Relaxed structures: amorphous Fe82B13P5

A learned potential made each cell by melting and quenching, and DFT then relaxed it at 0 K.

A cell of the glass, with its volume free (13 B, 82 Fe and 5 P atoms), relaxed in r2SCAN:
100
Lattice="10.329 0 0 0 10.329 0 0 0 10.329" pbc="T T T"
Fe 0.454 5.644 0.03
Fe 8.167 1.121 0.231
Fe 9.293 7.457 0.334
Fe 6.906 9.018 0.429
Fe 6.831 6.32 0.489
Fe 3.053 4.633 0.566
Fe 6.973 3.578 0.906
B 4.103 1.21 1.05
Fe 4.493 6.866 0.992
B 8.816 9.435 1.027
B 5.111 4.824 1.099
Fe 4.661 9.511 1.239
Fe 2.242 2.166 1.434
Fe 9.628 3.018 1.613
Fe 2.318 10.024 1.563
Fe 10.168 0.739 1.677
Fe 6.132 1.151 1.697
Fe 8.727 5.195 1.684
Fe 2.01 7.104 1.655
Fe 1.273 4.554 2.149
Fe 0.032 8.793 2.11
B 7.991 1.856 2.251
Fe 4.713 3.123 2.284
Fe 8.089 7.673 2.264
Fe 5.837 7.762 2.724
Fe 6.259 5.301 2.752
Fe 8.027 10.081 2.814
Fe 10.286 6.556 2.891
Fe 3.791 5.627 2.953
B 5.789 9.822 3.019
B 0.807 2.608 3.089
Fe 3.979 0.794 3.155
Fe 3.646 8.429 3.24
Fe 1.559 0.743 3.542
Fe 7.648 3.47 3.598
Fe 2.748 3.32 3.725
B 10.043 10.088 3.675
Fe 9.381 1.677 3.804
Fe 1.365 8.459 3.939
Fe 10.049 4.225 4.026
Fe 8.115 6.104 4.027
Fe 6.372 1.328 4.103
Fe 1.643 5.9 4.426
Fe 9.306 8.368 4.478
Fe 5.112 3.685 4.567
Fe 7.027 8.608 4.585
Fe 5.438 6.611 4.903
B 6.7 4.907 4.963
Fe 4.932 9.636 4.972
Fe 1.217 2.403 5.255
P 3.608 5.284 5.3
Fe 3.992 1.695 5.45
Fe 3.265 7.625 5.51
Fe 2.593 10.031 5.481
Fe 7.922 0.274 5.645
Fe 9.98 6.339 5.64
Fe 0.13 0.102 5.676
Fe 9.365 2.42 5.941
B 0.443 4.351 6.026
Fe 8.406 4.475 5.957
B 5.841 0.72 6.254
Fe 7.562 6.629 6.344
Fe 0.978 8.16 6.262
Fe 6.888 2.553 6.387
Fe 2.733 3.629 6.572
Fe 5.581 4.605 6.793
Fe 5.979 8.405 6.821
Fe 8.843 8.739 6.925
Fe 1.676 5.832 7.205
Fe 2.04 1.149 7.349
Fe 4.085 6.489 7.378
Fe 4.325 10.112 7.392
Fe 4.686 2.218 7.736
B 8.554 3.277 7.684
Fe 0.52 3.163 7.849
Fe 9.63 5.255 7.851
B 6.052 6.519 7.856
P 0.475 9.783 7.925
Fe 9.063 1.192 7.967
Fe 2.618 8.521 7.971
Fe 6.977 10.254 8.028
Fe 7.338 4.904 8.437
Fe 0.101 7.404 8.446
P 3.409 4.521 8.508
Fe 7.664 7.44 8.764
Fe 6.89 2.533 8.883
Fe 2.594 2.613 9.137
Fe 5.166 8.117 9.152
Fe 9.035 9.492 9.337
Fe 5.217 5.325 9.395
Fe 2.669 6.525 9.431
Fe 3.171 0.389 9.593
Fe 0.587 1.126 9.747
Fe 9.089 3.5 9.66
Fe 5.553 0.606 9.778
B 8.665 5.689 9.792
Fe 1.003 8.929 10.15
Fe 4.716 2.892 10.232
P 0.948 3.453 10.31
P 3.178 8.503 10.299

A cell of the glass, with its volume free (13 B, 82 Fe and 5 P atoms), relaxed in r2SCAN:
100
Lattice="10.356 0 0 0 10.356 0 0 0 10.356" pbc="T T T"
Fe 5.74 3.736 0.209
Fe 9.294 8.398 0.269
Fe 6.342 6.076 0.38
Fe 2.292 6.275 0.437
Fe 2.287 0.226 0.47
Fe 0.722 3.899 0.572
Fe 3.165 4.041 0.73
Fe 4.292 7.696 0.755
B 6.558 0.158 0.965
Fe 3.918 1.858 1.062
Fe 6.721 8.494 1.103
Fe 0.063 1.573 1.191
B 1.938 2.248 1.383
Fe 8.527 0.061 1.489
Fe 8.394 6.5 1.528
Fe 0.541 9.53 1.628
Fe 6.382 1.954 1.839
Fe 4.685 10.089 1.918
Fe 0.51 6.958 1.957
P 2.629 8.731 2.013
B 1.634 5.146 2.102
Fe 4.582 5.66 2.112
Fe 7.094 4.575 2.304
Fe 9.754 4.645 2.325
B 6.432 6.751 2.303
P 4.891 3.497 2.488
Fe 8.529 2.389 2.683
P 9.135 8.506 2.668
Fe 2.631 3.475 2.905
Fe 2.215 0.711 3.036
Fe 2.676 6.701 3.084
Fe 5.146 8.086 3.185
Fe 6.926 0.203 3.375
Fe 9.934 0.195 3.537
Fe 0.373 2.547 3.594
Fe 4.518 1.54 3.727
Fe 9.222 6.663 4.003
Fe 0.941 8.095 4.118
Fe 6.501 2.976 4.216
Fe 1.13 5.033 4.201
Fe 6.325 5.941 4.183
B 4.29 6.615 4.257
Fe 3.195 9.061 4.296
Fe 8.586 4.469 4.435
Fe 7.295 8.285 4.355
Fe 3.954 4.633 4.732
Fe 2.304 2.536 5.011
Fe 8.932 1.488 5.13
Fe 5.376 9.934 5.208
B 3.368 0.692 5.273
B 7.682 10.092 5.393
Fe 1.18 0.312 5.472
Fe 9.445 8.887 5.591
Fe 2.64 6.611 5.679
Fe 10.263 3.464 5.923
Fe 4.579 2.595 6.059
P 7.89 3.205 6.124
Fe 6.176 4.638 6.088
Fe 0.028 6.169 6.069
Fe 5.184 7.224 6.06
Fe 6.721 1.331 6.248
Fe 7.851 6.699 6.265
Fe 1.326 8.34 6.628
Fe 3.338 9.442 6.583
Fe 2.042 4.146 6.707
Fe 6.999 8.852 6.961
Fe 2.803 1.551 7.209
Fe 4.075 5.198 7.242
Fe 8.635 0.103 7.322
B 0.216 9.956 7.281
Fe 0.469 1.699 7.494
B 5.014 8.888 7.459
Fe 8.346 4.784 7.568
Fe 5.012 0.634 7.694
Fe 8.67 2.362 8.024
B 9.694 6.178 8.032
Fe 1.44 6.392 8.108
Fe 9.702 8.241 8.146
Fe 6.397 3.029 8.19
Fe 3.46 7.607 8.221
B 7.019 1.049 8.34
Fe 0.107 4.178 8.409
Fe 6.245 5.383 8.432
Fe 1.979 10.074 8.431
Fe 4.098 3.086 8.728
P 2.299 4.539 9.048
Fe 5.865 7.776 8.965
Fe 8.035 6.872 9.227
B 3.544 1.125 9.256
Fe 7.483 9.669 9.447
Fe 10.099 0.201 9.483
Fe 1.787 2.26 9.52
Fe 4.335 9.522 9.54
B 9.978 2.473 9.613
Fe 4.25 5.72 9.629
Fe 5.611 1.285 9.878
Fe 1.403 8.296 9.925
Fe 10.173 6.144 10.066
Fe 7.971 1.764 10.239
Fe 8.348 4.194 10.251

A cell of the glass, with its volume free (13 B, 82 Fe and 5 P atoms), relaxed in r2SCAN:
100
Lattice="10.3422 0 0 0 10.3422 0 0 0 10.3422" pbc="T T T"
B 3.35 0.502 0.063
Fe 1.282 6.519 0.086
B 7.201 7.098 0.237
Fe 2.768 8.689 0.386
Fe 7.242 9.162 0.57
Fe 6.313 3.516 0.772
Fe 2.448 2.265 0.975
B 4.187 3.62 1.061
Fe 8.125 5.301 1.102
P 8.762 0.584 1.17
B 9.929 6.341 1.245
Fe 8.755 2.858 1.326
Fe 3.591 6.673 1.313
Fe 10.267 8.871 1.327
Fe 0.472 4.364 1.442
Fe 4.841 9.606 1.613
Fe 0.352 1.599 1.715
Fe 6.517 1.224 1.767
Fe 5.907 6.951 1.769
Fe 2.24 10.322 2.031
Fe 2.707 4.584 2.051
Fe 8.308 7.45 2.063
Fe 1.217 7.007 2.483
Fe 4.293 2.197 2.594
Fe 5.152 4.719 2.565
Fe 7.886 9.741 2.846
P 7.539 3.985 2.859
Fe 9.563 5.493 3.311
Fe 3.81 8.224 3.318
Fe 10.103 0.162 3.462
Fe 0.242 3.123 3.523
B 1.252 5.021 3.523
P 3.699 0.18 3.626
Fe 8.251 1.756 3.646
B 5.124 6.478 3.62
Fe 6.392 8.234 3.748
Fe 3.148 6.037 3.902
Fe 5.928 0.366 4.021
Fe 1.75 1.336 4.136
Fe 7.11 5.918 4.098
Fe 6.013 3.064 4.196
Fe 2.76 3.595 4.153
Fe 9.241 8.102 4.186
Fe 1.624 9.019 4.265
Fe 1.11 6.635 4.902
Fe 8.488 3.842 5.015
Fe 4.33 1.767 5.222
Fe 4.653 4.725 5.278
B 2.956 7.638 5.326
Fe 7.927 10.089 5.31
Fe 4.99 7.201 5.504
B 5.991 9.095 5.532
Fe 10.023 1.984 5.649
Fe 0.661 4.378 5.63
Fe 9.13 6.162 5.698
Fe 3.913 9.542 5.667
Fe 10.276 10.009 5.751
B 0.025 7.94 5.867
B 5.767 0.341 6.134
Fe 7.067 2.043 6.119
Fe 7.26 7.655 6.201
Fe 2.222 0.683 6.429
Fe 2.718 3.048 6.433
B 5.26 3.166 6.489
Fe 6.773 4.872 6.469
Fe 2.825 5.824 6.535
Fe 1.712 8.495 6.822
B 3.638 7.782 7.02
B 0.702 2.499 7.404
Fe 9.164 4.1 7.397
Fe 9.267 8.6 7.419
Fe 5.282 8.906 7.526
Fe 4.696 1.351 7.607
Fe 0.458 6.498 7.6
Fe 7.209 10.325 7.727
Fe 8.863 1.746 7.802
Fe 5.239 6.324 7.754
P 8.477 6.369 7.815
Fe 0.499 0.359 7.97
Fe 4.056 4.134 8.033
Fe 1.42 4.371 8.037
Fe 6.33 3.247 8.322
Fe 3.081 9.673 8.449
Fe 2.467 1.977 8.694
Fe 7.154 8.08 8.705
Fe 3.03 6.775 8.858
Fe 0.873 8.484 9.115
Fe 7.052 5.493 9.27
Fe 9.12 9.944 9.454
Fe 0.24 2.596 9.629
P 8.25 3.444 9.565
Fe 9.883 5.002 9.689
Fe 5.302 10.248 9.686
Fe 7.237 1.38 9.805
Fe 4.59 2.268 9.949
Fe 9.161 7.356 9.885
Fe 5.137 7.778 9.945
Fe 2.522 4.316 10.044
Fe 4.846 5.174 10.093
Fe 1.271 0.274 10.195

A cell of the glass, with its volume free (13 B, 82 Fe and 5 P atoms), relaxed in r2SCAN:
100
Lattice="10.3477 0 0 0 10.3477 0 0 0 10.3477" pbc="T T T"
B 10.268 4.356 0.063
Fe 7.231 4.736 0.064
Fe 0.576 6.341 0.072
Fe 5.582 7.939 0.07
Fe 0.925 2.521 0.311
B 1.256 8.267 0.499
Fe 7.361 9.858 0.541
Fe 9.368 1.036 0.625
Fe 7.004 2.384 0.643
Fe 9.631 8.85 0.595
Fe 4.609 3.248 0.738
Fe 3.283 9.16 0.725
Fe 4.991 0.76 1.338
B 2.557 3.053 1.438
Fe 9.153 3.314 1.429
Fe 9.028 5.767 1.415
P 6.735 6.603 1.624
B 0.08 7.369 1.771
Fe 2.467 0.962 1.911
Fe 0.888 4.525 1.926
Fe 2.072 7.028 1.958
Fe 4.437 6.938 2.059
Fe 3.252 4.897 2.182
Fe 5.862 8.995 2.277
B 5.838 2.459 2.383
Fe 5.727 4.637 2.433
Fe 1.001 9.334 2.428
P 9.037 10.081 2.52
Fe 8.484 7.884 2.604
Fe 7.246 1.025 2.68
Fe 0.015 1.595 3.001
Fe 3.985 2.685 2.984
Fe 7.654 3.348 3.109
Fe 3.574 8.872 3.273
Fe 1.879 3.055 3.587
Fe 4.829 0.575 3.747
Fe 8.139 5.648 3.721
B 1.777 5.183 3.765
B 2.856 6.698 3.788
Fe 0.199 6.775 3.76
Fe 6.11 7.089 3.923
Fe 10.083 4.049 4.141
Fe 7.306 9.522 4.209
Fe 2.204 0.526 4.318
B 6.249 4.779 4.437
Fe 4.009 4.878 4.491
Fe 5.902 2.67 4.554
B 5.28 9.03 4.557
Fe 10.028 9.666 4.596
Fe 1.804 8.477 4.736
Fe 8.502 1.562 4.912
Fe 8.48 7.637 5.097
Fe 3.72 2.314 5.425
Fe 7.908 3.911 5.417
Fe 4.074 7.307 5.417
Fe 0.561 1.796 5.524
Fe 1.797 6.186 5.551
Fe 6.03 0.456 5.834
Fe 1.813 3.969 5.861
Fe 9.57 5.609 6.048
Fe 6.924 6.016 5.951
Fe 3.76 9.713 6.005
P 0.152 7.769 6.261
Fe 6.184 8.325 6.33
Fe 5.281 4.208 6.487
Fe 8.392 9.715 6.481
P 2.451 1.205 6.89
Fe 7.058 2.349 6.943
B 5.204 6.472 6.87
Fe 0.866 9.928 6.868
Fe 9.999 3.533 7.052
Fe 2.307 7.852 7.187
P 9.123 1.386 7.255
Fe 8.512 7.331 7.569
B 5.194 9.823 7.574
Fe 4.654 1.531 7.671
Fe 7.701 4.498 7.711
Fe 3.558 5.586 7.737
Fe 1.184 5.605 7.92
Fe 2.597 3.272 8.038
Fe 4.499 7.937 8.168
Fe 2.893 9.861 8.437
Fe 0.722 1.57 8.452
Fe 6.339 6.256 8.506
Fe 6.935 8.902 8.543
Fe 0.349 8.075 8.768
Fe 9.183 10.027 8.83
Fe 7.113 1.058 8.931
Fe 5.698 3.589 8.872
B 0.613 3.75 8.903
Fe 9.331 5.469 8.948
Fe 8.86 2.863 9.249
Fe 2.703 7.183 9.616
Fe 5.051 10.116 9.569
B 5.286 1.767 9.765
Fe 3.141 1.607 9.956
Fe 8.054 7.372 10.065
Fe 1.209 10.24 10.139
Fe 2.345 4.536 10.163
Fe 4.625 5.642 10.289
